Relaxed structures from a DFT study of SiMe2Cl2 adsorbed on bare cubic TaN(100), distorted

They can include metastable forms and reference structures, such as a clean host or a free molecule. Learned potentials proposed many of the starting structures, and made any amorphous part.

A slab (C2Cl2H6N48SiTa48), relaxed in r2SCAN+rVV10 with the first 32 atoms held:
107
Lattice="12.4087 0 0 0 12.4087 0 0 0 26" pbc="T T F"
N 0 0 5
N 3.102 0 5
N 6.204 0 5
N 9.306 0 5
Ta 1.551 1.551 5
Ta 4.653 1.551 5
Ta 7.755 1.551 5
Ta 10.858 1.551 5
N 0 3.102 5
N 3.102 3.102 5
N 6.204 3.102 5
N 9.306 3.102 5
Ta 1.551 4.653 5
Ta 4.653 4.653 5
Ta 7.755 4.653 5
Ta 10.858 4.653 5
N 0 6.204 5
N 3.102 6.204 5
N 6.204 6.204 5
N 9.306 6.204 5
Ta 1.551 7.755 5
Ta 4.653 7.755 5
Ta 7.755 7.755 5
Ta 10.858 7.755 5
N 0 9.306 5
N 3.102 9.306 5
N 6.204 9.306 5
N 9.306 9.306 5
Ta 1.551 10.858 5
Ta 4.653 10.858 5
Ta 7.755 10.858 5
Ta 10.858 10.858 5
Ta 9.173 0.003 7.112
N 4.622 1.36 7.1
N 10.858 1.384 7.149
N 1.584 1.738 7.093
N 7.768 1.725 7.135
Ta 9.452 3.107 7.104
N 1.6 4.464 7.111
N 7.762 4.502 7.146
N 4.592 4.829 7.123
N 10.854 4.831 7.14
Ta 9.163 6.208 7.12
N 4.602 7.581 7.096
N 10.855 7.588 7.145
N 1.599 7.954 7.095
Ta 9.449 9.309 7.113
N 1.592 10.68 7.1
N 10.853 11.027 7.139
N 4.616 11.054 7.106
Ta 0.153 0.001 7.207
Ta 2.896 0.007 7.161
Ta 6.301 0.001 7.236
Ta 3.313 3.079 7.15
Ta 6.058 3.116 7.197
Ta 12.322 3.104 7.233
Ta 0.151 6.207 7.197
Ta 2.887 6.211 7.164
N 7.752 7.919 7.156
Ta 3.322 9.326 7.152
Ta 6.049 9.305 7.205
Ta 12.321 9.306 7.233
N 7.771 10.69 7.151
Ta 6.272 6.214 7.257
Ta 7.632 1.44 9.235
Ta 4.767 1.473 9.218
Ta 1.439 1.612 9.215
Ta 10.986 1.662 9.243
Ta 10.989 4.539 9.236
Ta 1.436 4.577 9.224
Ta 4.79 4.772 9.227
Ta 7.639 7.657 9.243
Ta 1.431 7.817 9.216
Ta 10.981 7.861 9.241
Ta 10.977 10.743 9.234
Ta 1.428 10.794 9.218
Ta 4.776 10.945 9.223
Ta 7.631 10.982 9.247
N 3.148 3.123 9.341
N 9.318 3.099 9.309
Ta 7.66 4.76 9.335
N 9.324 6.225 9.323
Ta 4.757 7.693 9.324
N 3.118 9.315 9.304
N 9.31 9.296 9.343
N 9.303 0.003 9.355
N 3.055 6.192 9.351
N 3.066 12.405 9.382
N 6.218 3.093 9.501
N 6.262 9.334 9.529
N 12.371 0.001 9.561
N 12.375 6.199 9.554
N 6.183 0.009 9.914
N 0.034 3.093 9.901
N 0.033 9.307 9.888
N 6.221 6.233 10.258
Cl 4.441 7.883 11.843
Cl 7.984 4.58 11.86
Si 6.202 6.22 12.013
H 5.014 4.072 12.242
H 7.426 8.322 12.384
C 5.116 4.967 12.866
C 7.237 7.428 12.986
H 4.126 5.355 13.098
H 8.188 7.005 13.302
H 5.602 4.639 13.789
H 6.675 7.76 13.863

A slab (C2Cl2H6N48SiTa48), relaxed in r2SCAN+rVV10 with the first 32 atoms held:
107
Lattice="12.4087 0 0 0 12.4087 0 0 0 26" pbc="T T F"
N 0 0 5
N 3.102 0 5
N 6.204 0 5
N 9.306 0 5
Ta 1.551 1.551 5
Ta 4.653 1.551 5
Ta 7.755 1.551 5
Ta 10.858 1.551 5
N 0 3.102 5
N 3.102 3.102 5
N 6.204 3.102 5
N 9.306 3.102 5
Ta 1.551 4.653 5
Ta 4.653 4.653 5
Ta 7.755 4.653 5
Ta 10.858 4.653 5
N 0 6.204 5
N 3.102 6.204 5
N 6.204 6.204 5
N 9.306 6.204 5
Ta 1.551 7.755 5
Ta 4.653 7.755 5
Ta 7.755 7.755 5
Ta 10.858 7.755 5
N 0 9.306 5
N 3.102 9.306 5
N 6.204 9.306 5
N 9.306 9.306 5
Ta 1.551 10.858 5
Ta 4.653 10.858 5
Ta 7.755 10.858 5
Ta 10.858 10.858 5
Ta 9.201 0.109 7.149
N 4.644 1.347 7.108
N 1.597 1.707 7.108
N 7.652 1.716 7.091
Ta 9.416 2.981 7.131
Ta 3.286 3.096 7.14
N 7.779 4.437 7.119
N 1.623 4.484 7.106
N 10.798 4.745 7.147
N 4.614 4.864 7.127
Ta 9.131 6.172 7.124
N 10.844 7.542 7.127
N 1.583 7.92 7.113
N 7.804 7.906 7.101
Ta 3.318 9.313 7.125
Ta 9.495 9.291 7.122
N 1.608 10.647 7.101
N 7.859 10.752 7.114
N 4.64 11.029 7.13
N 10.829 11.048 7.143
N 10.955 1.377 7.15
Ta 6.044 3.112 7.228
Ta 12.349 3.098 7.236
Ta 0.129 6.17 7.194
Ta 2.909 6.209 7.151
Ta 6.349 6.208 7.247
N 4.667 7.585 7.156
Ta 6.163 9.315 7.232
Ta 12.328 9.298 7.214
Ta 0.164 12.389 7.203
Ta 2.908 12.39 7.151
Ta 6.313 12.37 7.268
Ta 7.724 1.493 9.204
Ta 1.451 1.637 9.233
Ta 4.763 1.603 9.211
Ta 11.003 4.518 9.249
Ta 1.432 4.554 9.226
Ta 4.736 4.586 9.213
Ta 7.662 4.728 9.204
Ta 1.426 7.817 9.219
Ta 4.777 7.835 9.247
Ta 10.971 7.863 9.227
Ta 1.443 10.781 9.215
Ta 7.639 10.794 9.238
Ta 10.984 10.758 9.239
Ta 11.013 1.66 9.254
N 3.09 6.223 9.303
N 9.302 6.196 9.283
Ta 7.661 7.788 9.332
Ta 4.744 10.804 9.332
N 3.095 12.398 9.29
N 9.299 12.368 9.342
N 3.131 3.099 9.438
N 9.32 3.107 9.384
N 3.103 9.274 9.365
N 9.333 9.317 9.373
N 12.372 6.191 9.536
N 6.199 0.015 9.611
N 6.279 3.102 9.645
N 6.119 6.192 9.608
N 12.398 12.406 9.553
N 0.023 9.302 9.891
N 0.028 3.092 9.986
N 6.209 9.316 10.258
Cl 7.979 7.615 11.843
Cl 4.396 10.921 11.873
Si 6.138 9.277 12.002
H 4.078 7.926 12.185
H 8.14 10.636 12.452
C 4.977 8.053 12.8
H 5.436 7.079 12.961
C 7.261 10.346 13.036
H 6.764 11.247 13.392
H 4.633 8.454 13.757
H 7.631 9.769 13.886

A slab (C2Cl2H6N48SiTa48), relaxed in r2SCAN+rVV10 with the first 32 atoms held:
107
Lattice="12.4087 0 0 0 12.4087 0 0 0 26" pbc="T T F"
N 0 0 5
N 3.102 0 5
N 6.204 0 5
N 9.306 0 5
Ta 1.551 1.551 5
Ta 4.653 1.551 5
Ta 7.755 1.551 5
Ta 10.858 1.551 5
N 0 3.102 5
N 3.102 3.102 5
N 6.204 3.102 5
N 9.306 3.102 5
Ta 1.551 4.653 5
Ta 4.653 4.653 5
Ta 7.755 4.653 5
Ta 10.858 4.653 5
N 0 6.204 5
N 3.102 6.204 5
N 6.204 6.204 5
N 9.306 6.204 5
Ta 1.551 7.755 5
Ta 4.653 7.755 5
Ta 7.755 7.755 5
Ta 10.858 7.755 5
N 0 9.306 5
N 3.102 9.306 5
N 6.204 9.306 5
N 9.306 9.306 5
Ta 1.551 10.858 5
Ta 4.653 10.858 5
Ta 7.755 10.858 5
Ta 10.858 10.858 5
N 7.746 4.499 7.049
Ta 9.147 0.01 7.118
N 4.635 1.351 7.126
N 10.848 1.382 7.135
N 1.605 1.728 7.112
N 7.76 1.725 7.13
Ta 3.308 3.109 7.143
Ta 9.448 3.11 7.122
N 1.602 4.466 7.109
N 10.862 4.819 7.135
N 4.661 4.857 7.099
Ta 9.16 6.205 7.138
N 4.653 7.556 7.123
N 10.879 7.572 7.127
N 1.602 7.927 7.108
N 7.757 7.925 7.111
Ta 3.309 9.299 7.125
Ta 9.47 9.275 7.118
N 1.603 10.672 7.105
N 7.781 10.675 7.131
N 10.84 11.018 7.143
N 4.638 11.053 7.113
Ta 6.078 3.107 7.244
Ta 12.333 3.098 7.223
Ta 0.154 6.195 7.198
Ta 2.911 6.196 7.153
Ta 6.072 9.3 7.241
Ta 12.332 9.304 7.224
Ta 0.138 12.405 7.194
Ta 2.899 12.406 7.152
Ta 6.35 0.012 7.274
Ta 6.371 6.207 7.307
Ta 1.44 1.627 9.226
Ta 4.747 1.56 9.217
Ta 10.986 1.665 9.237
Ta 1.45 4.57 9.226
Ta 4.695 4.607 9.195
Ta 11.006 4.551 9.237
Ta 1.445 7.828 9.223
Ta 4.745 7.779 9.215
Ta 10.988 7.859 9.227
Ta 1.442 10.783 9.217
Ta 4.72 10.821 9.207
Ta 10.994 10.751 9.24
Ta 7.673 10.964 9.22
N 9.339 3.111 9.328
Ta 7.71 4.751 9.349
N 3.071 6.204 9.344
N 9.389 6.213 9.309
Ta 7.686 7.678 9.307
N 9.332 9.32 9.345
N 3.067 12.405 9.338
N 9.347 12.39 9.303
Ta 7.677 1.459 9.387
N 3.134 3.085 9.445
N 3.134 9.304 9.425
N 12.39 0.001 9.544
N 6.242 3.118 9.53
N 0 6.202 9.551
N 6.079 6.187 9.597
N 6.251 9.327 9.586
N 6.091 12.372 9.639
N 0.028 3.099 9.921
N 0.027 9.303 9.903
Cl 7.909 1.45 11.787
Si 7.944 5.225 11.915
Cl 7.892 7.504 11.88
H 10.42 5.393 12.169
C 9.602 4.951 12.749
H 9.779 3.873 12.819
H 5.61 5.224 12.768
C 6.576 4.881 13.146
H 6.517 3.798 13.293
H 9.643 5.374 13.756
H 6.757 5.354 14.114

A slab (C2Cl2H6N48SiTa48), relaxed in r2SCAN+rVV10 with the first 32 atoms held:
107
Lattice="12.4087 0 0 0 12.4087 0 0 0 26" pbc="T T F"
N 0 0 5
N 3.102 0 5
N 6.204 0 5
N 9.306 0 5
Ta 1.551 1.551 5
Ta 4.653 1.551 5
Ta 7.755 1.551 5
Ta 10.858 1.551 5
N 0 3.102 5
N 3.102 3.102 5
N 6.204 3.102 5
N 9.306 3.102 5
Ta 1.551 4.653 5
Ta 4.653 4.653 5
Ta 7.755 4.653 5
Ta 10.858 4.653 5
N 0 6.204 5
N 3.102 6.204 5
N 6.204 6.204 5
N 9.306 6.204 5
Ta 1.551 7.755 5
Ta 4.653 7.755 5
Ta 7.755 7.755 5
Ta 10.858 7.755 5
N 0 9.306 5
N 3.102 9.306 5
N 6.204 9.306 5
N 9.306 9.306 5
Ta 1.551 10.858 5
Ta 4.653 10.858 5
Ta 7.755 10.858 5
Ta 10.858 10.858 5
N 4.665 4.807 7.049
Ta 2.938 0.029 7.117
Ta 9.1 0.006 7.125
N 4.649 1.382 7.112
N 10.805 1.38 7.107
N 1.531 1.733 7.127
N 7.757 1.75 7.122
Ta 3.248 3.104 7.137
N 7.746 4.449 7.097
N 1.545 4.487 7.136
N 10.809 4.84 7.109
Ta 2.962 6.194 7.122
Ta 9.102 6.196 7.145
N 4.649 7.581 7.13
N 10.804 7.577 7.112
N 1.561 7.923 7.134
N 7.775 7.955 7.125
Ta 3.262 9.296 7.118
N 1.568 10.696 7.143
N 7.77 10.661 7.113
N 4.628 11.039 7.131
N 10.806 11.042 7.105
Ta 0.076 0.002 7.224
Ta 6.337 0.007 7.24
Ta 9.497 3.111 7.153
Ta 12.254 3.11 7.198
Ta 0.076 6.207 7.224
Ta 6.332 6.2 7.243
Ta 9.51 9.309 7.152
Ta 12.27 9.309 7.194
Ta 6.037 3.099 7.306
Ta 6.059 9.293 7.274
Ta 1.421 1.448 9.227
Ta 7.664 1.527 9.214
Ta 10.964 1.478 9.222
Ta 7.717 4.699 9.194
Ta 10.96 4.736 9.226
Ta 1.404 4.756 9.238
Ta 1.423 7.642 9.236
Ta 7.664 7.747 9.216
Ta 10.969 7.68 9.226
Ta 4.736 10.75 9.22
Ta 7.689 10.893 9.207
Ta 10.968 10.934 9.218
Ta 1.413 10.965 9.24
Ta 4.724 1.628 9.307
N 3.02 3.092 9.309
N 9.338 3.102 9.345
Ta 4.7 4.553 9.349
N 3.071 6.195 9.328
N 3.063 9.325 9.303
N 9.343 9.311 9.339
N 3.075 12.395 9.344
N 9.275 0.002 9.424
N 9.276 6.222 9.447
Ta 4.733 7.848 9.387
N 6.169 6.188 9.528
N 0.018 9.306 9.545
N 0.001 3.105 9.553
N 6.332 3.119 9.597
N 6.319 9.343 9.64
N 6.159 12.387 9.585
N 12.381 0.004 9.906
N 12.381 6.207 9.92
Cl 4.503 7.855 11.788
Cl 4.515 1.797 11.877
Si 4.477 4.077 11.916
H 2.002 3.939 12.186
H 6.823 4.061 12.736
C 2.829 4.365 12.765
H 2.667 5.445 12.841
C 5.864 4.404 13.131
H 5.927 5.483 13.293
H 2.787 3.937 13.77
H 5.696 3.916 14.095

A slab (C2Cl2H6N48SiTa48), relaxed in rev-vdW-DF2 with the first 32 atoms held:
107
Lattice="12.4534 0 0 0 12.4534 0 0 0 26.0936" pbc="T T F"
N 0 0 5.018
N 3.113 0 5.018
N 6.226 0 5.018
N 9.339 0 5.018
Ta 1.557 1.557 5.018
Ta 4.67 1.557 5.018
Ta 7.783 1.557 5.018
Ta 10.897 1.557 5.018
N 0 3.113 5.018
N 3.113 3.113 5.018
N 6.226 3.113 5.018
N 9.339 3.113 5.018
Ta 1.557 4.67 5.018
Ta 4.67 4.67 5.018
Ta 7.783 4.67 5.018
Ta 10.897 4.67 5.018
N 0 6.226 5.018
N 3.113 6.226 5.018
N 6.226 6.226 5.018
N 9.339 6.226 5.018
Ta 1.557 7.783 5.018
Ta 4.67 7.783 5.018
Ta 7.783 7.783 5.018
Ta 10.897 7.783 5.018
N 0 9.339 5.018
N 3.113 9.339 5.018
N 6.226 9.339 5.018
N 9.339 9.339 5.018
Ta 1.557 10.897 5.018
Ta 4.67 10.897 5.018
Ta 7.783 10.897 5.018
Ta 10.897 10.897 5.018
N 4.676 1.382 7.143
N 10.888 4.853 7.146
N 4.638 7.633 7.124
N 1.579 7.978 7.148
N 4.663 11.076 7.147
N 10.88 11.067 7.145
Ta 2.965 0.015 7.18
N 10.887 1.392 7.155
N 1.56 1.732 7.16
N 7.805 1.736 7.156
Ta 3.284 3.083 7.167
Ta 6.112 3.13 7.235
Ta 9.505 3.12 7.159
Ta 12.34 3.116 7.248
N 1.587 4.492 7.166
N 7.797 4.511 7.161
N 4.62 4.822 7.157
Ta 2.955 6.243 7.19
Ta 9.177 6.221 7.172
N 10.888 7.616 7.156
N 7.788 7.943 7.185
Ta 6.094 9.331 7.246
Ta 9.498 9.343 7.165
Ta 12.342 9.349 7.243
Ta 3.294 9.361 7.169
N 1.579 10.738 7.163
N 7.801 10.72 7.171
Ta 9.194 12.452 7.167
Ta 0.114 0.003 7.258
Ta 6.343 0 7.263
Ta 0.12 6.232 7.257
Ta 6.291 6.231 7.264
Ta 1.463 1.488 9.275
Ta 4.743 1.518 9.258
Ta 7.686 1.474 9.271
Ta 10.986 1.557 9.264
Ta 10.983 4.649 9.252
Ta 1.471 4.718 9.275
Ta 4.781 4.771 9.276
Ta 1.474 7.716 9.263
Ta 7.676 7.703 9.288
Ta 10.98 7.8 9.261
N 3.121 9.348 9.331
Ta 4.761 10.936 9.261
Ta 10.981 10.892 9.255
Ta 1.456 10.96 9.279
Ta 7.693 10.991 9.281
N 3.154 3.136 9.357
N 9.353 3.11 9.355
Ta 7.702 4.753 9.369
N 9.358 6.25 9.411
Ta 4.748 7.736 9.368
N 9.347 9.327 9.383
N 9.341 0.006 9.455
N 6.227 3.103 9.548
N 3.083 6.209 9.463
N 3.094 12.446 9.479
N 0.041 9.338 9.645
N 6.277 9.363 9.573
N 0.039 3.108 9.652
N 12.412 6.223 9.723
N 6.198 0.005 9.808
N 12.415 0 9.776
N 6.236 6.247 10.286
Cl 8.005 4.582 11.896
Cl 4.467 7.935 11.884
Si 6.237 6.245 12.055
H 4.986 4.121 12.352
H 7.464 8.374 12.406
C 5.149 5.021 12.969
C 7.294 7.466 13.008
H 4.176 5.449 13.24
H 8.264 7.042 13.296
H 5.672 4.688 13.879
H 6.75 7.783 13.911

A slab (C2Cl2H6N48SiTa48), relaxed in vdW-DF2 with the first 32 atoms held:
107
Lattice="12.7711 0 0 0 12.7711 0 0 0 26.7592" pbc="T T F"
N 0 0 5.146
N 3.193 0 5.146
N 6.385 0 5.146
N 9.578 0 5.146
Ta 1.596 1.596 5.146
Ta 4.789 1.596 5.146
Ta 7.981 1.596 5.146
Ta 11.175 1.596 5.146
N 0 3.193 5.146
N 3.193 3.193 5.146
N 6.385 3.193 5.146
N 9.578 3.193 5.146
Ta 1.596 4.789 5.146
Ta 4.789 4.789 5.146
Ta 7.981 4.789 5.146
Ta 11.175 4.789 5.146
N 0 6.385 5.146
N 3.193 6.385 5.146
N 6.385 6.385 5.146
N 9.578 6.385 5.146
Ta 1.596 7.981 5.146
Ta 4.789 7.981 5.146
Ta 7.981 7.981 5.146
Ta 11.175 7.981 5.146
N 0 9.578 5.146
N 3.193 9.578 5.146
N 6.385 9.578 5.146
N 9.578 9.578 5.146
Ta 1.596 11.175 5.146
Ta 4.789 11.175 5.146
Ta 7.981 11.175 5.146
Ta 11.175 11.175 5.146
N 4.729 1.386 7.318
N 8.042 1.709 7.341
N 1.661 1.802 7.312
Ta 9.645 3.36 7.325
N 1.651 4.626 7.343
N 7.851 4.673 7.328
N 4.745 7.779 7.321
N 11.129 7.887 7.35
N 1.668 8.195 7.308
Ta 9.658 9.719 7.328
N 1.647 11.017 7.33
N 4.749 11.341 7.335
Ta 9.514 12.651 7.332
Ta 0.186 0.038 7.416
Ta 2.956 0.018 7.379
N 11.126 1.52 7.354
Ta 3.434 3.171 7.364
Ta 6.202 3.163 7.405
N 4.746 4.949 7.375
N 11.297 4.948 7.392
Ta 9.527 6.23 7.366
Ta 0.196 6.422 7.406
Ta 2.97 6.402 7.386
N 8.025 8.056 7.363
Ta 6.209 9.54 7.423
Ta 3.452 9.564 7.367
N 7.901 11.024 7.392
N 11.269 11.342 7.383
Ta 12.737 3.206 7.514
Ta 12.731 9.593 7.501
Ta 6.438 12.768 7.51
Ta 6.411 6.4 7.557
Ta 7.841 1.455 9.533
Ta 1.449 1.705 9.541
Ta 11.314 1.749 9.536
Ta 7.846 7.863 9.535
Ta 1.441 8.095 9.539
Ta 11.311 8.122 9.535
N 3.184 9.595 9.52
Ta 1.449 11.068 9.549
N 9.554 0.016 9.6
Ta 4.945 1.49 9.55
N 3.219 3.207 9.569
N 9.607 3.203 9.568
Ta 1.478 4.684 9.554
Ta 11.357 4.656 9.577
Ta 4.958 4.948 9.558
Ta 7.927 4.902 9.588
N 3.171 6.373 9.594
N 9.602 6.434 9.602
N 9.604 9.574 9.59
Ta 11.326 11.027 9.568
Ta 4.945 11.308 9.551
Ta 7.839 11.336 9.58
N 3.186 12.768 9.594
Ta 4.894 7.918 9.717
N 12.728 0.013 9.796
N 6.406 3.189 9.763
N 12.747 6.391 9.799
N 6.457 9.608 9.783
N 6.377 0.017 10.307
N 0.036 3.187 10.29
N 0.023 9.579 10.286
N 6.462 6.365 10.675
Cl 4.417 8.302 12.153
Cl 8.316 4.628 12.29
Si 6.68 6.176 12.419
H 5.111 4.29 12.824
H 8.476 7.853 12.818
C 5.378 5.204 13.363
C 7.576 7.538 13.355
H 4.478 5.795 13.525
H 6.934 8.406 13.505
H 5.787 4.905 14.333
H 7.892 7.155 14.33

A slab (C2Cl2H6N48SiTa48), relaxed in rev-vdW-DF2 with the first 32 atoms held:
107
Lattice="12.4534 0 0 0 12.4534 0 0 0 26.0936" pbc="T T F"
N 0 0 5.018
N 3.113 0 5.018
N 6.226 0 5.018
N 9.339 0 5.018
Ta 1.557 1.557 5.018
Ta 4.67 1.557 5.018
Ta 7.783 1.557 5.018
Ta 10.897 1.557 5.018
N 0 3.113 5.018
N 3.113 3.113 5.018
N 6.226 3.113 5.018
N 9.339 3.113 5.018
Ta 1.557 4.67 5.018
Ta 4.67 4.67 5.018
Ta 7.783 4.67 5.018
Ta 10.897 4.67 5.018
N 0 6.226 5.018
N 3.113 6.226 5.018
N 6.226 6.226 5.018
N 9.339 6.226 5.018
Ta 1.557 7.783 5.018
Ta 4.67 7.783 5.018
Ta 7.783 7.783 5.018
Ta 10.897 7.783 5.018
N 0 9.339 5.018
N 3.113 9.339 5.018
N 6.226 9.339 5.018
N 9.339 9.339 5.018
Ta 1.557 10.897 5.018
Ta 4.67 10.897 5.018
Ta 7.783 10.897 5.018
Ta 10.897 10.897 5.018
N 4.67 1.386 7.123
N 10.874 1.391 7.149
N 7.778 4.486 7.141
N 4.685 4.83 7.07
N 4.674 7.615 7.139
N 10.874 11.072 7.146
Ta 2.958 0.021 7.17
Ta 9.171 0.005 7.166
N 1.553 1.736 7.153
N 7.788 1.74 7.157
Ta 3.275 3.117 7.182
Ta 9.507 3.119 7.176
Ta 12.323 3.12 7.238
N 1.564 4.504 7.159
N 10.877 4.849 7.151
Ta 2.984 6.221 7.173
Ta 9.173 6.225 7.182
N 10.875 7.609 7.154
N 1.572 7.951 7.159
N 7.795 7.97 7.158
Ta 3.278 9.329 7.163
Ta 9.515 9.34 7.174
Ta 12.332 9.34 7.236
N 1.575 10.733 7.169
N 7.798 10.717 7.154
N 4.651 11.075 7.156
Ta 0.103 0.002 7.251
Ta 6.35 0.009 7.267
Ta 6.07 3.112 7.295
Ta 0.105 6.229 7.254
Ta 6.343 6.226 7.27
Ta 6.087 9.331 7.275
Ta 7.767 4.718 9.247
Ta 1.457 1.487 9.262
Ta 7.718 1.515 9.263
Ta 10.973 1.537 9.263
Ta 4.726 1.597 9.336
Ta 1.441 4.74 9.269
Ta 10.965 4.698 9.264
Ta 1.461 7.707 9.269
Ta 7.725 7.754 9.263
Ta 10.973 7.764 9.266
Ta 4.749 10.832 9.257
Ta 7.731 10.938 9.262
Ta 10.978 10.919 9.257
Ta 1.453 10.971 9.275
N 3.048 3.105 9.369
N 9.369 3.111 9.428
Ta 4.711 4.605 9.374
N 3.089 6.22 9.395
Ta 4.732 7.841 9.414
N 9.371 9.345 9.422
N 3.081 9.363 9.364
N 3.096 12.44 9.413
N 9.327 0 9.473
N 9.332 6.24 9.499
N 0.006 3.116 9.623
N 6.327 3.12 9.57
N 6.214 6.21 9.565
N 0.021 9.339 9.615
N 6.317 9.361 9.609
N 6.202 12.434 9.631
N 12.416 0.004 9.779
N 12.415 6.231 9.786
Cl 4.552 7.879 11.821
Cl 4.567 1.816 11.901
Si 4.554 4.124 11.952
H 2.073 4.02 12.319
H 6.939 4.054 12.701
C 2.938 4.41 12.882
H 2.8 5.496 13.008
C 5.994 4.426 13.127
H 6.09 5.514 13.275
H 2.937 3.94 13.877
H 5.843 3.951 14.108

A slab (C2Cl2H6N48SiTa48), relaxed in vdW-DF2 with the first 32 atoms held:
107
Lattice="12.7711 0 0 0 12.7711 0 0 0 26.7592" pbc="T T F"
N 0 0 5.146
N 3.193 0 5.146
N 6.385 0 5.146
N 9.578 0 5.146
Ta 1.596 1.596 5.146
Ta 4.789 1.596 5.146
Ta 7.981 1.596 5.146
Ta 11.175 1.596 5.146
N 0 3.193 5.146
N 3.193 3.193 5.146
N 6.385 3.193 5.146
N 9.578 3.193 5.146
Ta 1.596 4.789 5.146
Ta 4.789 4.789 5.146
Ta 7.981 4.789 5.146
Ta 11.175 4.789 5.146
N 0 6.385 5.146
N 3.193 6.385 5.146
N 6.385 6.385 5.146
N 9.578 6.385 5.146
Ta 1.596 7.981 5.146
Ta 4.789 7.981 5.146
Ta 7.981 7.981 5.146
Ta 11.175 7.981 5.146
N 0 9.578 5.146
N 3.193 9.578 5.146
N 6.385 9.578 5.146
N 9.578 9.578 5.146
Ta 1.596 11.175 5.146
Ta 4.789 11.175 5.146
Ta 7.981 11.175 5.146
Ta 11.175 11.175 5.146
N 4.937 4.903 7.222
Ta 9.317 0.024 7.336
N 11.086 1.391 7.33
N 4.708 1.524 7.325
N 1.591 1.78 7.345
N 7.975 1.809 7.349
N 7.972 4.584 7.325
N 11.083 4.969 7.336
N 11.077 7.806 7.336
Ta 3.344 9.581 7.326
N 7.979 11 7.348
N 11.093 11.347 7.332
Ta 3.005 12.766 7.315
Ta 6.499 0.037 7.448
Ta 9.781 3.187 7.373
Ta 12.565 3.181 7.397
Ta 3.25 3.356 7.384
N 1.459 4.662 7.383
Ta 3.156 6.21 7.359
Ta 6.549 6.412 7.447
Ta 9.325 6.399 7.355
N 4.765 7.804 7.354
N 1.647 8.039 7.351
N 8 8.22 7.354
Ta 9.792 9.573 7.37
Ta 12.611 9.555 7.398
N 1.598 10.976 7.393
N 4.752 11.382 7.38
Ta 0.009 6.386 7.505
Ta 6.244 9.575 7.515
Ta 0.047 12.752 7.466
Ta 6.239 3.183 7.591
Ta 1.423 1.461 9.525
Ta 11.295 1.475 9.531
Ta 7.85 1.609 9.528
Ta 7.896 4.841 9.502
Ta 11.284 4.89 9.549
Ta 1.444 7.821 9.535
Ta 7.846 8.023 9.531
Ta 4.873 11.027 9.533
Ta 7.868 11.175 9.52
Ta 11.303 11.275 9.533
Ta 4.858 1.703 9.622
N 3.071 3.155 9.577
N 9.585 3.189 9.564
Ta 1.397 4.907 9.567
N 3.14 6.372 9.61
Ta 11.312 7.859 9.551
N 3.177 9.584 9.561
N 9.584 9.6 9.562
Ta 1.425 11.312 9.561
N 3.118 12.764 9.588
N 9.527 12.764 9.634
Ta 4.792 4.671 9.68
N 9.527 6.405 9.662
Ta 4.88 8.104 9.729
N 12.741 3.186 9.796
N 6.333 6.375 9.797
N 0.018 9.559 9.778
N 6.312 12.761 9.834
N 6.511 3.231 9.95
N 6.489 9.633 10.04
N 12.727 6.383 10.306
N 12.732 12.766 10.277
Cl 4.613 8.05 12.172
Cl 4.618 1.839 12.253
Si 4.601 4.222 12.309
H 2.116 4.139 12.72
H 6.998 4.152 13.05
C 2.988 4.498 13.276
H 2.865 5.573 13.443
C 6.064 4.52 13.482
H 6.162 5.599 13.64
H 3.002 3.997 14.247
H 5.917 4.039 14.453
